Relaxed surfaces of La4Y2O9 (C2/m)

Miller indices refer to the conventional cell with roughly a = 14.4 Å, b = 3.7 Å, c = 9.0 Å, beta = 100.0°. A slab's termination, or an adsorbate's site, needn't be the most stable one. Unless it was free, the lattice is the bulk crystal's, which may come from another functional.

A (401) slab (16 La, 36 O and 8 Y atoms), relaxed in r2SCAN:
60
Lattice="3.6431 0 0 -1.8216 20.9148 0 0 0 27.9528" pbc="T T F"
O 0 18.596 8.286
O 0 4.6 8.414
O 0 15.351 8.625
O 1.822 11.449 8.789
La 1.822 17.254 8.862
La 1.822 3.476 9.198
Y 0 10.261 9.187
O 1.822 8.456 9.335
La 1.822 13.845 9.395
Y 0 6.653 9.534
La 0 20.485 9.616
O 0 1.396 9.721
O 1.822 5.579 10.198
O 1.822 19.226 10.379
O 0 13.398 10.869
O 1.822 16.078 11.01
O 0 10.208 11.308
O 1.822 3.026 11.646
O 0 7.138 11.68
Y 0 1.726 12.044
La 1.822 8.812 12.075
O 1.822 0.008 12.218
La 0 15.509 12.327
La 1.822 5.372 12.545
Y 1.822 19.036 12.558
La 0 12.079 12.871
O 0 17.855 13.045
O 1.822 13.759 13.256
O 1.822 10.696 13.676
O 0 4.92 13.9
O 1.822 7.491 14.053
O 0 1.715 14.277
O 1.822 19.567 14.697
O 0 15.471 14.908
La 1.822 0.332 15.082
La 0 7.039 15.408
Y 1.822 14.29 15.394
La 0 17.817 15.626
O 0 12.404 15.735
La 0 3.6 15.878
Y 1.822 10.686 15.909
O 1.822 5.273 16.273
O 0 9.386 16.306
O 1.822 2.203 16.644
O 1.822 17.248 16.943
O 0 19.928 17.084
O 1.822 14.1 17.574
O 0 6.833 17.755
O 1.822 11.016 18.232
La 0 12.842 18.337
Y 1.822 5.759 18.418
O 0 3.956 18.618
La 1.822 19.481 18.557
Y 1.822 2.151 18.765
La 0 8.935 18.755
La 1.822 16.072 19.091
O 0 0.962 19.164
O 0 17.975 19.328
O 1.822 7.812 19.539
O 0 14.731 19.666

A (001) slab (16 La, 36 O and 8 Y atoms), relaxed in r2SCAN with the first 32 atoms held:
60
Lattice="7.2863 0 0 -1.8216 7.3849 0 0 0 33.3865" pbc="T T F"
Y 1.822 6.606 12.354
Y 5.465 6.606 12.354
O 0 1.277 13.188
O 3.643 1.277 13.188
O 0 6.308 13.657
O 3.643 6.308 13.657
O 1.822 3.553 14.131
O 5.465 3.553 14.131
La 1.822 1.068 15.088
La 5.465 1.068 15.088
La 0 4.475 15.263
La 3.643 4.475 15.263
O 0 1.991 16.22
O 3.643 1.991 16.22
O 0 6.621 16.693
O 3.643 6.621 16.693
O 1.822 4.267 17.163
O 5.465 4.267 17.163
Y 1.822 6.323 17.997
Y 5.465 6.323 17.997
La 0 3.016 18.413
La 3.643 3.016 18.413
O 0 0.759 19.258
O 3.643 0.759 19.258
O 0 5.544 19.612
O 3.643 5.544 19.612
O 1.822 2.944 19.965
O 5.465 2.944 19.965
La 1.822 0.686 20.811
La 5.465 0.686 20.811
Y 1.822 4.765 21.227
Y 5.465 4.765 21.227
O 5.454 1.387 8.114
O 1.831 5.973 8.535
O 5.465 6.025 8.57
Y 3.855 0.666 9.173
Y 7.07 0.714 9.181
La 3.656 4.859 9.459
La 0 4.999 9.55
O 0.038 2.62 10.321
O 3.589 2.571 10.29
O 5.467 0.019 10.686
O 0.004 7.33 10.736
O 1.877 4.787 11.14
O 5.412 4.768 11.154
La 1.823 2.54 11.904
La 5.459 2.576 11.929
O 5.478 6.852 22.022
O 1.806 6.819 22.05
O -0.047 4.451 22.542
O 3.688 4.495 22.549
O 1.847 1.652 23.014
O 5.455 1.678 23.041
La 3.618 6.75 23.947
La 0.086 6.623 23.976
La 0.11 2.564 24.137
La 3.535 2.655 24.162
O 0.05 0.177 24.907
O 3.633 0.358 24.927
O 1.766 3.907 24.899
